Relaxed structures: Immm Na2PtO2(011) on Fd-3m Si(110)

5 cells of Na2PtO2(011) on 4 of Si(110), with [5-11] along [1-1-1]; the film is strained by +4.5% and −2.0% in the plane and −0.9% along its normal. The learned potential PET-MAD placed the film on the substrate, for up to three pairs of terminations. DFT then relaxed up to 6 Å on each side of the interface, with the rest of the substrate held and the rest of the film rigid, and the same atoms of each slab alone.

The interface (8 H, 50 Na, 50 O, 25 Pt and 96 Si atoms), relaxed in r2SCAN+rVV10:
229
Lattice="7.6806 5.431 0 -7.6806 5.431 0 0 0 56" pbc="T T F"
H 0.008 2.223 6.606
H -5.749 4.58 6.606
H -1.909 4.58 6.606
H 1.932 4.58 6.606
H 5.772 4.58 6.606
H -3.832 7.654 6.606
H 0.008 7.654 6.606
H 3.848 7.654 6.606
Si 0.008 1.355 7.822
Si -5.753 5.451 7.821
Si -1.913 5.451 7.821
Si 1.927 5.451 7.821
Si 5.768 5.451 7.821
Si -3.832 6.786 7.822
Si 0.008 6.786 7.822
Si 3.849 6.786 7.822
Si -3.834 2.723 9.722
Si 0.006 2.723 9.722
Si 3.846 2.723 9.722
Si -5.754 4.077 9.72
Si -1.914 4.077 9.72
Si 1.927 4.077 9.72
Si 5.767 4.077 9.72
Si 0.006 8.154 9.722
Si 0.004 1.359 11.634
Si -5.758 5.435 11.636
Si -1.918 5.435 11.636
Si 1.922 5.435 11.636
Si 5.763 5.435 11.636
Si -3.836 6.79 11.634
Si 0.004 6.79 11.634
Si 3.844 6.79 11.634
Si -3.84 2.716 13.549
Si 0 2.716 13.549
Si 3.84 2.715 13.549
Si -5.76 4.073 13.549
Si -1.92 4.073 13.549
Si 1.92 4.073 13.549
Si 5.76 4.073 13.549
Si 0 8.146 13.549
Si 0 1.358 15.469
Si -5.76 5.431 15.469
Si -1.92 5.431 15.469
Si 1.92 5.431 15.469
Si 5.76 5.431 15.469
Si -3.84 6.789 15.469
Si 0 6.789 15.469
Si 3.84 6.789 15.469
Si -3.84 2.715 17.389
Si 0 2.716 17.389
Si 3.84 2.716 17.389
Si -5.76 4.073 17.389
Si -1.92 4.073 17.389
Si 1.92 4.073 17.389
Si 5.76 4.073 17.389
Si 0 8.146 17.389
Si 0 1.358 19.309
Si -5.76 5.431 19.309
Si -1.92 5.431 19.309
Si 1.92 5.431 19.309
Si 5.76 5.431 19.309
Si -3.84 6.789 19.309
Si 0 6.789 19.309
Si 3.84 6.789 19.309
Si -3.84 2.715 21.229
Si 0 2.716 21.229
Si 3.84 2.715 21.229
Si -5.76 4.073 21.229
Si -1.92 4.073 21.229
Si 1.92 4.073 21.229
Si 5.76 4.073 21.229
Si 0 8.146 21.229
Si 0 1.358 23.149
Si -5.76 5.431 23.149
Si -1.92 5.431 23.149
Si 1.92 5.431 23.149
Si 5.76 5.431 23.149
Si -3.84 6.789 23.149
Si 0 6.789 23.149
Si 3.84 6.789 23.149
Si 1.919 4.03 25.023
Si -3.836 2.74 25.052
Si -0.013 2.693 25.126
Si -5.76 4.092 25.069
Si -1.919 4.081 25.063
Si 5.759 4.081 25.062
Si -3.829 8.125 25.125
Si -0.004 8.171 25.051
Si 1.92 5.414 26.879
Si -0.027 6.696 26.919
Si 3.866 6.696 26.92
Si -1.969 5.395 26.998
Si 5.808 5.396 26.997
Si -5.761 5.452 26.978
Si 0.015 1.377 27.133
Si -3.856 6.808 27.132
Si -3.789 3.038 28.374
Si -0.053 8.469 28.373
Si -5.761 4.09 28.906
Si 1.92 4.338 28.927
Si 0.106 2.887 29.01
Si 3.736 2.888 29.009
Si -1.875 4.138 29.003
Si 5.715 4.139 29.002
Na 0.41 6.229 30.626
Na 3.437 6.228 30.625
O 0.298 2.317 30.674
O -4.135 7.748 30.674
Na -5.757 6.054 30.808
Na -2.603 6.039 30.864
Na 6.449 6.038 30.864
O -2.721 2.148 31.631
Pt 1.923 3.473 31.616
O -1.113 7.58 31.63
O 1.923 7.648 31.683
Pt -1.148 3.409 31.901
Pt -2.687 8.84 31.901
Pt -4.212 3.414 32.188
Pt 0.378 8.845 32.188
O 0.457 4.58 32.414
O 3.388 4.58 32.415
O -2.576 4.578 32.715
O 6.421 4.578 32.715
O -5.758 4.719 32.666
Na -1.056 6.172 33.414
Na 1.923 6.159 33.365
Na 4.902 6.171 33.414
Na 0.333 0.72 33.461
Na -4.168 6.151 33.461
Na 0.377 3.791 34.702
Na 3.468 3.79 34.702
Na -2.692 3.77 34.805
Na -1.142 9.201 34.805
Na 1.923 9.213 34.765
O 1.923 5.365 35.529
O -7.295 5.366 35.581
O -4.221 5.366 35.581
O -1.145 5.365 35.557
O 4.99 5.365 35.557
Pt -1.149 1.178 36.096
Pt -5.758 6.609 36.096
Pt -2.685 6.609 36.096
Pt 0.387 6.609 36.096
Pt 3.459 6.609 36.096
O -2.685 2.401 36.654
O 0.387 2.401 36.654
O -4.221 7.832 36.654
O -1.149 7.832 36.654
O 1.923 7.832 36.654
Na -4.221 4.017 37.405
Na -1.149 4.017 37.405
Na 1.924 4.017 37.405
Na 4.996 4.017 37.405
Na 0.388 9.448 37.405
Na 0.386 1.704 38.831
Na -4.222 7.135 38.831
Na -1.15 7.135 38.831
Na 1.922 7.135 38.831
Na 4.995 7.135 38.831
O -4.221 3.316 39.58
O -1.148 3.316 39.58
O 1.924 3.316 39.58
O -2.684 8.747 39.58
O 0.388 8.747 39.58
Pt -5.758 4.537 40.141
Pt -2.685 4.537 40.141
Pt 0.387 4.537 40.141
Pt 3.459 4.537 40.141
Pt -1.149 9.969 40.141
O 0.387 0.33 40.7
O -4.221 5.761 40.7
O -1.149 5.761 40.7
O 1.923 5.761 40.7
O 4.995 5.761 40.7
Na -1.148 1.946 41.45
Na 1.924 1.946 41.45
Na -2.685 7.377 41.45
Na 0.388 7.377 41.45
Na 3.46 7.377 41.45
Na -4.222 5.064 42.876
Na -1.15 5.064 42.876
Na 1.922 5.064 42.876
Na 4.995 5.064 42.876
Na 0.386 10.495 42.876
O -1.148 1.244 43.625
O -5.757 6.675 43.625
O -2.684 6.675 43.625
O 0.388 6.675 43.625
O 3.46 6.676 43.625
Pt -2.685 2.466 44.186
Pt 0.387 2.466 44.186
Pt 3.459 2.466 44.186
Pt -1.149 7.897 44.186
Pt 1.923 7.897 44.186
O -4.222 3.69 44.745
O -1.149 3.69 44.745
O 1.923 3.69 44.745
O 4.995 3.69 44.745
O 0.387 9.121 44.745
Na -5.759 5.304 45.509
Na -2.687 5.304 45.509
Na 0.385 5.304 45.509
Na 3.458 5.304 45.509
Na 6.53 5.304 45.509
Na -1.161 2.979 46.885
Na 1.911 2.979 46.885
Na -2.697 8.41 46.885
Na 0.375 8.41 46.885
Na 3.447 8.41 46.885
O -5.765 4.57 47.699
O -2.692 4.57 47.699
O 0.38 4.57 47.699
O 3.452 4.57 47.699
O -1.156 10.001 47.699
Pt 0.379 0.387 48.23
Pt -4.229 5.818 48.23
Pt -1.157 5.818 48.23
Pt 1.915 5.818 48.23
Pt 4.987 5.818 48.23
O -1.156 1.626 48.77
O 1.916 1.626 48.77
O -2.692 7.057 48.77
O 0.38 7.057 48.77
O 3.452 7.057 48.77
Na -2.69 3.13 49.437
Na 0.382 3.13 49.437
Na 3.454 3.13 49.437
Na -1.154 8.561 49.437
Na 1.918 8.561 49.437

The strained slab of Immm Na2PtO2(011) alone (50 Na, 50 O and 25 Pt atoms), relaxed in r2SCAN+rVV10:
125
Lattice="7.6806 5.431 0 -7.6806 5.431 0 0 0 32" pbc="T T F"
Na -5.757 6.019 6.723
Na -2.685 6.019 6.723
Na 0.387 6.019 6.723
Na 3.459 6.019 6.722
Na 6.532 6.019 6.723
O -2.685 2.074 7.38
O 0.387 2.074 7.38
O -4.221 7.505 7.38
O -1.149 7.505 7.38
O 1.923 7.505 7.38
Pt -4.221 3.323 7.898
Pt -1.149 3.323 7.898
Pt 1.923 3.323 7.898
Pt -2.685 8.754 7.898
Pt 0.387 8.754 7.898
O -5.757 4.57 8.437
O -2.685 4.57 8.437
O 0.387 4.57 8.437
O 3.459 4.57 8.436
O -1.149 10.001 8.437
Na 0.387 0.711 9.271
Na -4.222 6.143 9.271
Na -1.149 6.143 9.271
Na 1.924 6.142 9.271
Na 4.995 6.143 9.271
Na -2.685 3.799 10.614
Na 0.386 3.799 10.614
Na 3.458 3.798 10.614
Na -1.15 9.23 10.614
Na 1.923 9.229 10.614
O -7.295 5.39 11.416
O -4.222 5.39 11.416
O -1.15 5.39 11.416
O 1.922 5.39 11.416
O 4.994 5.39 11.416
Pt -1.15 1.205 11.946
Pt -5.759 6.636 11.946
Pt -2.687 6.636 11.946
Pt 0.386 6.636 11.946
Pt 3.458 6.636 11.946
O -2.686 2.428 12.505
O 0.386 2.429 12.505
O -4.223 7.859 12.505
O -1.15 7.859 12.505
O 1.922 7.859 12.505
Na -4.222 4.044 13.255
Na -1.15 4.044 13.255
Na 1.923 4.044 13.255
Na 4.995 4.044 13.255
Na 0.386 9.475 13.255
Na 0.385 1.731 14.681
Na -4.223 7.162 14.681
Na -1.151 7.162 14.681
Na 1.921 7.162 14.681
Na 4.994 7.162 14.681
O -4.222 3.343 15.43
O -1.149 3.343 15.43
O 1.923 3.343 15.43
O -2.685 8.774 15.43
O 0.387 8.774 15.43
Pt -5.759 4.565 15.991
Pt -2.687 4.565 15.991
Pt 0.386 4.565 15.991
Pt 3.458 4.565 15.991
Pt -1.15 9.996 15.991
O 0.386 0.357 16.55
O -4.223 5.788 16.55
O -1.15 5.788 16.55
O 1.922 5.788 16.55
O 4.994 5.788 16.55
Na -1.15 1.973 17.3
Na 1.923 1.973 17.3
Na -2.686 7.404 17.3
Na 0.386 7.404 17.3
Na 3.459 7.404 17.3
Na -4.223 5.091 18.726
Na -1.151 5.091 18.726
Na 1.921 5.091 18.726
Na 4.994 5.091 18.726
Na 0.385 10.522 18.726
O -1.149 1.272 19.476
O -5.758 6.703 19.476
O -2.685 6.703 19.476
O 0.387 6.703 19.476
O 3.459 6.703 19.476
Pt -2.687 2.494 20.036
Pt 0.386 2.494 20.036
Pt 3.458 2.494 20.036
Pt -1.15 7.925 20.036
Pt 1.922 7.925 20.036
O -4.223 3.717 20.595
O -1.15 3.717 20.595
O 1.922 3.717 20.595
O 4.994 3.717 20.595
O 0.386 9.148 20.595
Na -5.76 5.332 21.36
Na -2.688 5.332 21.36
Na 0.384 5.332 21.36
Na 3.456 5.332 21.36
Na 6.529 5.332 21.36
Na -4.235 3.007 22.735
Na -1.162 3.007 22.735
Na 1.91 3.007 22.735
Na -2.699 8.438 22.735
Na 0.374 8.438 22.735
O -5.766 4.597 23.549
O -2.693 4.597 23.549
O 0.379 4.597 23.549
O 3.451 4.597 23.549
O -1.157 10.028 23.549
Pt 0.378 0.414 24.08
Pt -4.23 5.845 24.08
Pt -1.158 5.845 24.08
Pt 1.914 5.845 24.08
Pt 4.986 5.845 24.08
O -1.157 1.653 24.62
O 1.915 1.653 24.62
O -2.693 7.084 24.62
O 0.379 7.084 24.62
O 3.451 7.084 24.62
Na -2.691 3.158 25.287
Na 0.381 3.158 25.287
Na 3.453 3.158 25.287
Na -1.155 8.589 25.287
Na 1.917 8.589 25.287
